Relaxed structures: P6422 TaSi2(10-11) on P63/mmc Ru(0001)

2 cells of TaSi2(10-11) on 12 of Ru(0001), with [11-2-3] along [11-20]; the film is strained by +2.7% and −0.2% in the plane and −0.3% along its normal. The learned potential PET-MAD placed the film on the substrate, for up to three pairs of terminations. DFT then relaxed up to 6 Å on each side of the interface, with the rest of the substrate held and the rest of the film rigid, and the same atoms of each slab alone.

The interface (72 Ru, 48 Si and 24 Ta atoms), relaxed in r2SCAN+rVV10:
144
Lattice="-8.0975 0 0 2.6992 -9.3502 0 0 0 38.4" pbc="T T F"
Ru -5.397 -7.793 6.62
Ru -2.698 -7.793 6.62
Ru 0.001 -7.793 6.62
Ru -4.048 -5.455 6.62
Ru -1.349 -5.455 6.62
Ru 1.35 -5.455 6.62
Ru -5.397 -3.118 6.62
Ru -2.698 -3.118 6.62
Ru 0.001 -3.118 6.62
Ru -6.747 -0.78 6.62
Ru -4.048 -0.78 6.62
Ru -1.349 -0.78 6.62
Ru -4.049 -8.571 8.672
Ru -1.349 -8.571 8.672
Ru 1.35 -8.571 8.672
Ru -5.398 -6.233 8.672
Ru -2.699 -6.233 8.672
Ru 0 -6.233 8.672
Ru -6.748 -3.896 8.672
Ru -4.049 -3.896 8.672
Ru -1.349 -3.896 8.672
Ru -5.398 -1.558 8.672
Ru -2.699 -1.558 8.672
Ru 0 -1.558 8.672
Ru -5.399 -7.793 10.824
Ru -2.7 -7.793 10.824
Ru -0.001 -7.793 10.824
Ru -4.049 -5.455 10.824
Ru -1.35 -5.455 10.824
Ru 1.349 -5.455 10.824
Ru -5.399 -3.118 10.824
Ru -2.7 -3.118 10.824
Ru -0.001 -3.118 10.824
Ru -6.749 -0.78 10.824
Ru -4.049 -0.78 10.824
Ru -1.35 -0.78 10.824
Ru -4.04 -8.565 12.966
Ru -1.346 -8.583 12.963
Ru 1.347 -8.571 12.956
Ru -5.387 -6.238 12.979
Ru -2.695 -6.248 12.983
Ru -0.003 -6.241 12.975
Ru -6.754 -3.894 12.965
Ru -4.055 -3.902 12.971
Ru -1.365 -3.904 12.954
Ru -5.396 -1.57 12.982
Ru -2.724 -1.574 12.976
Ru -0.015 -1.567 12.967
Ru -0.049 -3.146 15.05
Ru -6.751 -0.773 15.038
Ru -1.397 -0.772 15.043
Ru -5.381 -7.803 15.063
Ru -2.658 -7.811 15.093
Ru -0.007 -7.809 15.079
Ru -1.366 -5.453 15.084
Ru 1.355 -5.451 15.059
Ru -4.018 -5.433 15.113
Ru -5.404 -3.129 15.081
Ru -2.739 -3.134 15.117
Ru -4.053 -0.767 15.121
Ru -6.793 -3.818 17.139
Ru -0.082 -1.566 17.062
Ru -4.048 -8.537 17.151
Ru 1.402 -8.52 17.185
Ru -5.313 -6.284 17.157
Ru 0.024 -6.227 17.151
Ru -5.476 -1.586 17.203
Ru -1.338 -8.566 17.312
Ru -2.604 -6.33 17.27
Ru -1.42 -3.895 17.265
Ru -4.124 -3.821 17.321
Ru -2.78 -1.607 17.258
Si 1.527 -5.364 18.862
Si -7.007 -0.699 18.926
Si -3.775 -5.419 19.027
Si -1.479 -0.709 18.96
Si 0.44 -7.595 19.143
Si -0.327 -2.95 19.122
Si -1.184 -5.46 19.186
Si -4.225 -0.967 19.18
Ta -4.964 -7.616 19.746
Ta -5.926 -2.954 19.792
Ta -2.935 -3.201 20.179
Ta -1.748 -7.924 20.383
Ta 0.809 -5.857 21.146
Si -4.773 -5.11 21.122
Ta -0.403 -1.197 21.11
Si -5.996 -0.512 21.11
Si -2.936 -0.658 21.376
Si -1.694 -5.411 21.527
Si 2.173 -7.953 22.111
Si -3.491 -7.151 22.073
Si 0.926 -3.272 22.127
Si -4.658 -2.481 22.107
Si -0.241 -7.532 22.746
Si -1.537 -2.838 22.731
Ta -1.975 -9.335 23.292
Ta -3.347 -4.646 23.294
Si -7.143 -0.826 23.342
Si -5.83 -5.505 23.354
Ta -0.212 -4.945 23.857
Ta -1.542 -0.281 23.856
Ta -4.449 -7.573 24.462
Si -1.945 -6.833 24.48
Ta -5.799 -2.898 24.462
Si -3.295 -2.158 24.48
Si 1.15 -7.084 24.972
Si -0.199 -2.409 24.972
Si -0.633 -8.838 25.594
Si -1.983 -4.163 25.594
Si -4.421 -4.946 25.65
Si -5.771 -0.271 25.65
Si 2.589 -9.175 26.24
Si 1.239 -4.5 26.24
Si -3.029 -7.183 26.738
Ta -0.558 -6.34 26.73
Si -4.379 -2.508 26.738
Ta -1.908 -1.665 26.73
Ta -5.504 -6.637 27.32
Ta -6.853 -1.962 27.32
Ta -1.677 -9.243 27.933
Ta -3.027 -4.568 27.933
Si 0.82 -8.508 27.956
Si -0.53 -3.833 27.956
Si -4.146 -8.743 28.42
Si -5.496 -4.067 28.42
Si 0.832 -5.83 29.009
Si -0.517 -1.155 29.009
Si -1.621 -6.614 29.066
Si -2.97 -1.939 29.066
Si -4.048 -6.163 29.795
Si -5.397 -1.488 29.795
Ta 2.221 -8.001 30.175
Ta 0.871 -3.326 30.175
Si -0.177 -8.837 30.565
Si -1.526 -4.162 30.565
Ta -2.68 -8.301 30.736
Ta -4.03 -3.626 30.736
Ta -0.175 -6.303 31.248
Ta -1.525 -1.628 31.248
Si -5.891 -5.372 31.335
Si -7.241 -0.698 31.335
Si -2.667 -5.834 31.862
Si -4.016 -1.159 31.862

The strained slab of P6422 TaSi2(10-11) alone (48 Si and 24 Ta atoms), relaxed in r2SCAN+rVV10:
72
Lattice="-8.0975 0 0 2.6992 -9.3502 0 0 0 26.88" pbc="T T F"
Si 0.236 -6.81 6.755
Si -1.115 -2.134 6.755
Si -5.961 -5.402 6.868
Si -7.311 -0.727 6.868
Si -3.119 -5.787 7.477
Si -4.469 -1.112 7.477
Ta -4.901 -7.63 8.019
Ta -6.25 -2.954 8.019
Si 0.828 -8.544 8.175
Si -0.521 -3.868 8.175
Ta -1.674 -7.92 8.537
Ta -3.024 -3.245 8.537
Si -4.802 -5.094 9.142
Si -6.151 -0.418 9.142
Ta 0.808 -5.862 9.257
Ta -0.542 -1.187 9.258
Si -1.729 -5.431 9.604
Si -3.078 -0.756 9.604
Si -3.493 -7.147 10.263
Si -4.842 -2.472 10.263
Si 2.175 -7.918 10.374
Si 0.826 -3.242 10.374
Si -0.259 -7.494 10.947
Si -1.609 -2.819 10.947
Ta -2.043 -9.329 11.468
Si -5.864 -5.502 11.473
Ta -3.392 -4.654 11.468
Si -7.214 -0.827 11.473
Ta -0.259 -4.945 12.056
Ta -1.608 -0.27 12.056
Ta -4.505 -7.567 12.657
Si -2.001 -6.827 12.675
Ta -5.854 -2.892 12.657
Si -3.35 -2.152 12.675
Si 1.095 -7.078 13.167
Si -0.254 -2.402 13.167
Si -0.688 -8.831 13.789
Si -4.477 -4.939 13.845
Si -2.038 -4.156 13.789
Si -5.826 -0.264 13.845
Si 2.533 -9.168 14.435
Si 1.184 -4.493 14.435
Si -3.084 -7.176 14.933
Ta -0.614 -6.333 14.925
Si -4.434 -2.501 14.933
Ta -1.963 -1.658 14.925
Ta -5.559 -6.63 15.515
Ta -6.909 -1.955 15.515
Ta -1.733 -9.237 16.128
Ta -3.082 -4.562 16.128
Si 0.765 -8.502 16.151
Si -0.585 -3.826 16.151
Si -4.202 -8.736 16.615
Si -5.551 -4.061 16.615
Si 0.777 -5.823 17.204
Si -0.573 -1.148 17.204
Si -1.676 -6.607 17.261
Si -3.025 -1.932 17.261
Si -4.103 -6.157 17.99
Si -5.452 -1.482 17.99
Ta 2.165 -7.995 18.37
Ta 0.816 -3.32 18.37
Si -0.232 -8.83 18.76
Si -1.582 -4.155 18.76
Ta -2.736 -8.295 18.931
Ta -4.085 -3.62 18.931
Ta -0.231 -6.296 19.442
Ta -1.58 -1.621 19.442
Si -5.947 -5.366 19.53
Si -7.296 -0.691 19.53
Si -2.722 -5.828 20.057
Si -4.071 -1.153 20.057

The interface (72 Ru, 48 Si and 24 Ta atoms), relaxed in r2SCAN+rVV10:
144
Lattice="-8.0975 0 0 2.6992 -9.3502 0 0 0 38.4" pbc="T T F"
Ru -5.397 -7.793 6.627
Ru -2.698 -7.793 6.627
Ru 0.001 -7.793 6.627
Ru -4.048 -5.455 6.627
Ru -1.349 -5.455 6.627
Ru 1.35 -5.455 6.627
Ru -5.397 -3.118 6.627
Ru -2.698 -3.118 6.627
Ru 0.001 -3.118 6.627
Ru -6.747 -0.78 6.627
Ru -4.048 -0.78 6.627
Ru -1.349 -0.78 6.627
Ru -4.049 -8.571 8.679
Ru -1.349 -8.571 8.679
Ru 1.35 -8.571 8.679
Ru -5.398 -6.233 8.679
Ru -2.699 -6.233 8.679
Ru 0 -6.233 8.679
Ru -6.748 -3.896 8.679
Ru -4.049 -3.896 8.679
Ru -1.349 -3.896 8.679
Ru -5.398 -1.558 8.679
Ru -2.699 -1.558 8.679
Ru 0 -1.558 8.679
Ru -5.399 -7.793 10.831
Ru -2.7 -7.793 10.831
Ru -0.001 -7.793 10.831
Ru -4.049 -5.455 10.831
Ru -1.35 -5.455 10.831
Ru 1.349 -5.455 10.831
Ru -5.399 -3.118 10.831
Ru -2.7 -3.118 10.831
Ru -0.001 -3.118 10.831
Ru -6.749 -0.78 10.831
Ru -4.049 -0.78 10.831
Ru -1.35 -0.78 10.831
Ru -4.066 -8.585 12.975
Ru -1.358 -8.586 12.965
Ru 1.356 -8.587 12.956
Ru -5.398 -6.243 12.984
Ru -2.705 -6.239 12.976
Ru 0 -6.244 12.985
Ru -6.743 -3.899 12.999
Ru -4.053 -3.901 12.997
Ru -1.346 -3.892 12.98
Ru -5.407 -1.578 12.98
Ru -2.69 -1.572 12.988
Ru 0.012 -1.575 12.989
Ru 0.002 -7.845 15.029
Ru -4.073 -0.818 15.048
Ru -5.428 -7.781 15.097
Ru -2.725 -7.801 15.055
Ru -4.065 -5.466 15.106
Ru -1.375 -5.433 15.079
Ru 1.368 -5.45 15.1
Ru -5.405 -3.11 15.14
Ru -2.684 -3.125 15.1
Ru -0.001 -3.142 15.128
Ru -6.725 -0.781 15.127
Ru -1.319 -0.771 15.109
Ru -0.045 -6.291 17.043
Ru -1.363 -8.62 17.075
Ru -2.714 -1.471 17.141
Ru -4.087 -8.506 17.166
Ru 1.321 -8.521 17.197
Ru -2.701 -6.239 17.152
Ru -4.029 -3.951 17.214
Ru 0.089 -1.626 17.206
Ru -5.42 -6.266 17.306
Ru -1.296 -3.954 17.301
Ru -6.753 -3.87 17.289
Ru -5.396 -1.56 17.327
Si -1.39 -7.284 18.94
Si -2.811 -2.781 18.965
Si -5.235 -4.68 19.211
Si -6.552 -0.263 19.216
Ta -1.028 -0.765 19.329
Ta 0.4 -5.442 19.369
Ta -2.736 -5.224 19.784
Ta -4.027 -0.539 19.778
Ta -5.265 -7.338 20.257
Ta -6.613 -2.65 20.319
Si 0.387 -8.004 20.399
Si -0.962 -3.349 20.372
Si -2.798 -7.814 20.873
Si -4.165 -3.096 20.937
Si -0.99 -6.043 21.574
Si 1.492 -5.273 21.631
Si -2.336 -1.368 21.578
Si 0.131 -0.592 21.603
Si -4.198 -5.734 22.14
Si -5.544 -1.052 22.158
Ta -1.044 -8.55 22.693
Si 1.447 -7.688 22.661
Ta -2.394 -3.874 22.691
Si 0.089 -3.007 22.677
Ta -4.18 -8.256 23.274
Ta -5.537 -3.584 23.293
Si -2.438 -6.381 23.891
Ta 0.071 -5.631 23.889
Si -3.785 -1.704 23.896
Ta -1.278 -0.956 23.892
Si -5.529 -6.127 24.382
Si -6.879 -1.452 24.382
Si -2.396 -9.048 25.004
Si -3.746 -4.373 25.004
Si 0.043 -8.265 25.06
Si -1.307 -3.59 25.06
Si 2.48 -8.711 25.65
Si 1.13 -4.036 25.65
Ta -3.819 -6.874 26.183
Si -1.343 -6.019 26.167
Ta -5.168 -2.199 26.183
Si -2.693 -1.344 26.167
Ta 1.132 -6.581 26.761
Ta -0.218 -1.906 26.761
Ta -1.361 -8.65 27.335
Si -5.208 -4.7 27.347
Ta -2.71 -3.975 27.335
Si -6.557 -0.025 27.347
Si 1.096 -9.123 27.857
Si -0.253 -4.448 27.857
Si -5.195 -7.381 28.488
Si -2.751 -6.619 28.538
Si -6.544 -2.706 28.488
Si -4.101 -1.944 28.538
Si -0.299 -7.071 29.145
Si -1.648 -2.396 29.145
Ta 1.495 -5.208 29.537
Ta 0.146 -0.533 29.537
Si -2.782 -9.055 29.677
Si -4.131 -4.38 29.677
Ta -1.624 -4.923 30.213
Ta -2.973 -0.248 30.213
Ta -4.168 -6.965 30.806
Ta -5.517 -2.289 30.806
Si 1.43 -7.723 30.889
Si 0.08 -3.048 30.889
Si -1.623 -7.437 31.287
Si -2.973 -2.762 31.287
Si 0.331 -5.611 31.893
Si -5.457 -4.781 31.877
Si -1.018 -0.936 31.893
Si -6.806 -0.106 31.877

The strained slab of P6422 TaSi2(10-11) alone (48 Si and 24 Ta atoms), relaxed in r2SCAN+rVV10:
72
Lattice="-8.0975 0 0 2.6992 -9.3502 0 0 0 26.88" pbc="T T F"
Si -1.398 -7.327 6.851
Si -2.749 -2.652 6.851
Si -5.214 -4.842 7.422
Si -6.563 -0.167 7.422
Ta 0.414 -5.505 7.455
Ta -0.936 -0.83 7.455
Ta -2.701 -5.227 8.002
Ta -4.051 -0.552 8.003
Si 0.402 -8.019 8.302
Si -0.947 -3.344 8.3
Ta -5.238 -7.337 8.534
Ta -6.587 -2.662 8.534
Si -2.73 -7.763 8.891
Si -4.08 -3.088 8.891
Si -0.929 -6.066 9.651
Si 1.491 -5.267 9.737
Si -2.278 -1.391 9.651
Si 0.141 -0.592 9.737
Si -4.177 -5.73 10.284
Si -5.527 -1.055 10.284
Ta -1.031 -8.566 10.76
Si 1.445 -7.685 10.769
Ta -2.381 -3.891 10.76
Si 0.095 -3.01 10.768
Ta -4.17 -8.245 11.401
Ta -5.52 -3.57 11.401
Si -2.42 -6.38 11.999
Ta 0.076 -5.632 11.997
Si -3.769 -1.705 11.999
Ta -1.274 -0.957 11.997
Si -5.518 -6.125 12.491
Si -6.867 -1.449 12.491
Si -2.385 -9.046 13.113
Si -3.734 -4.371 13.113
Si 0.054 -8.263 13.169
Si -1.296 -3.588 13.169
Si 2.491 -8.709 13.759
Si 1.141 -4.034 13.759
Ta -3.807 -6.871 14.292
Si -1.332 -6.016 14.275
Ta -5.157 -2.196 14.292
Si -2.682 -1.341 14.275
Ta 1.143 -6.579 14.87
Ta -0.206 -1.904 14.87
Ta -1.349 -8.648 15.444
Ta -2.699 -3.973 15.444
Si -5.196 -4.698 15.456
Si -6.546 -0.023 15.456
Si 1.108 -9.12 15.966
Si -0.242 -4.445 15.966
Si -5.183 -7.379 16.597
Si -2.74 -6.617 16.647
Si -6.533 -2.704 16.597
Si -4.089 -1.942 16.647
Si -0.287 -7.069 17.254
Si -1.637 -2.393 17.254
Ta -6.591 -5.205 17.646
Ta -7.94 -0.53 17.646
Si -2.77 -9.053 17.786
Si -4.12 -4.378 17.786
Ta -1.612 -4.92 18.322
Ta -2.962 -0.245 18.322
Ta -4.156 -6.962 18.915
Ta -5.506 -2.287 18.915
Si 1.441 -7.72 18.998
Si 0.092 -3.046 18.998
Si -1.612 -7.434 19.396
Si -2.962 -2.759 19.396
Si 0.343 -5.609 20.002
Si -5.445 -4.778 19.986
Si -1.007 -0.934 20.002
Si -6.795 -0.103 19.986

The interface (72 Ru, 48 Si and 24 Ta atoms), relaxed in r2SCAN+rVV10:
144
Lattice="-8.0975 0 0 2.6992 -9.3502 0 0 0 38.4" pbc="T T F"
Ru -5.397 -7.793 6.518
Ru -2.698 -7.793 6.518
Ru 0.001 -7.793 6.518
Ru -4.048 -5.455 6.518
Ru -1.349 -5.455 6.518
Ru 1.35 -5.455 6.518
Ru -5.397 -3.118 6.518
Ru -2.698 -3.118 6.518
Ru 0.001 -3.118 6.518
Ru -6.747 -0.78 6.518
Ru -4.048 -0.78 6.518
Ru -1.349 -0.78 6.518
Ru -4.049 -8.571 8.57
Ru -1.349 -8.571 8.57
Ru 1.35 -8.571 8.57
Ru -5.398 -6.233 8.57
Ru -2.699 -6.233 8.57
Ru 0 -6.233 8.57
Ru -6.748 -3.896 8.57
Ru -4.049 -3.896 8.57
Ru -1.349 -3.896 8.57
Ru -5.398 -1.558 8.57
Ru -2.699 -1.558 8.57
Ru 0 -1.558 8.57
Ru -5.399 -7.793 10.722
Ru -2.7 -7.793 10.722
Ru -0.001 -7.793 10.722
Ru -4.049 -5.455 10.722
Ru -1.35 -5.455 10.722
Ru 1.349 -5.455 10.722
Ru -5.399 -3.118 10.722
Ru -2.7 -3.118 10.722
Ru -0.001 -3.118 10.722
Ru -6.749 -0.78 10.722
Ru -4.049 -0.78 10.722
Ru -1.35 -0.78 10.722
Ru -1.376 -8.592 12.848
Ru -4.03 -8.585 12.867
Ru 1.357 -8.586 12.854
Ru -5.388 -6.234 12.87
Ru -2.708 -6.245 12.886
Ru 0.005 -6.227 12.863
Ru -6.749 -3.896 12.882
Ru -4.065 -3.912 12.886
Ru -1.357 -3.889 12.861
Ru -5.4 -1.571 12.88
Ru -2.721 -1.573 12.87
Ru 0.003 -1.573 12.872
Ru -5.336 -7.804 14.921
Ru -0.05 -7.828 14.884
Ru -1.387 -5.449 14.942
Ru -1.377 -0.82 14.943
Ru -2.672 -7.766 15.043
Ru -4.01 -5.463 15.045
Ru 1.385 -5.429 14.974
Ru -5.438 -3.133 15.014
Ru -2.763 -3.118 14.987
Ru -0.002 -3.137 15.004
Ru -6.734 -0.778 14.999
Ru -4.062 -0.786 15.015
Ru 1.356 -8.474 16.872
Ru 0.048 -6.305 16.885
Ru -1.426 -3.812 17.026
Ru -0.031 -1.573 17.05
Ru -4.037 -8.492 17.11
Ru -1.307 -8.548 17.127
Ru -5.394 -6.341 17.064
Ru -5.418 -1.595 17.116
Ru -4.128 -3.889 17.2
Ru -2.831 -1.596 17.162
Ru -6.835 -3.854 17.332
Ru -2.681 -6.269 17.728
Si -0.471 -5.105 18.674
Si -1.477 -0.435 18.652
Si -6.784 -0.696 18.929
Si -5.415 -5.188 19.019
Si -2.989 -3.376 19.262
Si -1.735 -7.89 19.416
Ta 0.827 -7.287 19.424
Ta -0.485 -2.634 19.513
Ta -4.228 -7.458 19.913
Ta -5.524 -2.79 19.941
Ta -3.023 -0.783 20.613
Ta -1.716 -5.449 20.721
Si 0.864 -4.715 20.71
Si -0.455 -0.046 20.748
Si -5.508 -0.245 21.023
Si -4.166 -4.937 21.084
Si -0.295 -7.524 21.774
Si -5.933 -6.737 21.756
Si -1.656 -2.839 21.803
Si -7.253 -2.058 21.77
Si -2.728 -7.077 22.413
Si -4.073 -2.382 22.376
Ta -4.508 -8.905 22.924
Si -0.245 -5.083 22.94
Ta -5.857 -4.23 22.939
Si -1.612 -0.416 22.92
Ta -1.378 -9.191 23.485
Ta -2.725 -4.517 23.506
Ta 1.12 -7.138 24.093
Si -4.473 -6.398 24.111
Ta -0.23 -2.463 24.093
Si -5.823 -1.723 24.111
Si -1.378 -6.649 24.603
Si -2.727 -1.974 24.603
Si -3.161 -8.403 25.225
Si -4.511 -3.728 25.225
Si 2.498 -9.186 25.281
Si 1.148 -4.511 25.281
Si 0.061 -8.74 25.871
Si -1.289 -4.065 25.871
Si -5.564 -6.757 26.387
Ta -3.088 -5.902 26.403
Si -6.913 -2.082 26.387
Ta -4.438 -1.227 26.403
Ta 0.058 -6.194 26.968
Ta -1.292 -1.519 26.968
Si -1.677 -8.066 27.529
Si -3.026 -3.391 27.529
Ta -4.223 -8.827 27.554
Ta -5.573 -4.152 27.554
Si 1.403 -8.302 28.095
Si 0.054 -3.626 28.095
Si -4.18 -6.185 28.732
Si -1.719 -5.395 28.684
Si -5.53 -1.51 28.732
Si -3.068 -0.72 28.684
Si 1.477 -5.733 29.416
Si 0.127 -1.058 29.416
Si -2.792 -8.473 29.665
Si -4.142 -3.798 29.665
Ta -0.355 -7.562 29.853
Ta -1.705 -2.886 29.853
Ta -5.22 -7.836 30.456
Ta -6.57 -3.161 30.456
Ta -2.774 -5.844 30.969
Si -0.344 -4.939 30.981
Ta -4.123 -1.169 30.969
Si -1.693 -0.264 30.981
Si -5.39 -5.339 31.581
Si -6.74 -0.664 31.581
Si -2.321 -8.227 31.956
Si -3.671 -3.552 31.956

The strained slab of P6422 TaSi2(10-11) alone (48 Si and 24 Ta atoms), relaxed in r2SCAN+rVV10:
72
Lattice="-8.0975 0 0 2.6992 -9.3502 0 0 0 26.88" pbc="T T F"
Si 0.167 -4.946 6.632
Si -1.184 -0.271 6.632
Si -5.496 -5.404 7.129
Si -6.846 -0.73 7.13
Si -1.751 -7.941 7.709
Ta 0.762 -7.33 7.678
Si -3.101 -3.266 7.709
Ta -0.587 -2.655 7.678
Ta -4.249 -7.552 8.248
Ta -5.598 -2.877 8.249
Ta -1.688 -5.438 8.799
Ta -3.038 -0.763 8.798
Si 0.825 -4.769 8.918
Si -0.525 -0.094 8.918
Si -4.188 -5.005 9.232
Si -5.538 -0.33 9.232
Si -6.003 -6.747 9.93
Si -7.352 -2.071 9.93
Si -0.338 -7.539 9.996
Si -1.688 -2.864 9.996
Si -2.76 -7.061 10.566
Si -4.11 -2.386 10.567
Ta -4.54 -8.919 11.1
Si -0.309 -5.093 11.125
Ta -5.889 -4.244 11.1
Si -1.658 -0.418 11.125
Ta -1.427 -9.211 11.69
Ta -2.776 -4.536 11.69
Ta 1.076 -7.154 12.283
Si -4.517 -6.414 12.301
Ta -0.274 -2.479 12.283
Si -5.867 -1.739 12.301
Si -1.422 -6.665 12.793
Si -2.771 -1.99 12.793
Si -3.205 -8.419 13.415
Si -4.555 -3.744 13.415
Si 2.454 -9.201 13.471
Si 1.104 -4.526 13.471
Si 0.017 -8.756 14.062
Si -1.333 -4.081 14.062
Si -5.607 -6.773 14.578
Ta -3.132 -5.918 14.594
Si -6.957 -2.098 14.578
Ta -4.482 -1.243 14.594
Ta 0.014 -6.21 15.159
Ta -1.335 -1.535 15.159
Ta -4.267 -8.843 15.745
Si -1.72 -8.082 15.72
Ta -5.617 -4.168 15.745
Si -3.07 -3.407 15.72
Si 1.359 -8.317 16.286
Si 0.01 -3.642 16.286
Si -4.224 -6.201 16.922
Si -1.763 -5.411 16.875
Si -5.574 -1.526 16.922
Si -3.112 -0.736 16.875
Si 1.433 -5.748 17.607
Si 0.083 -1.073 17.607
Si -2.836 -8.489 17.855
Si -4.185 -3.814 17.855
Ta -0.399 -7.577 18.044
Ta -1.749 -2.902 18.044
Ta -5.264 -7.852 18.647
Ta -6.614 -3.177 18.647
Ta -2.818 -5.86 19.16
Si -0.388 -4.955 19.172
Ta -4.167 -1.185 19.16
Si -1.737 -0.28 19.172
Si -5.434 -5.355 19.772
Si -6.783 -0.68 19.772
Si -2.365 -8.243 20.147
Si -3.714 -3.568 20.147
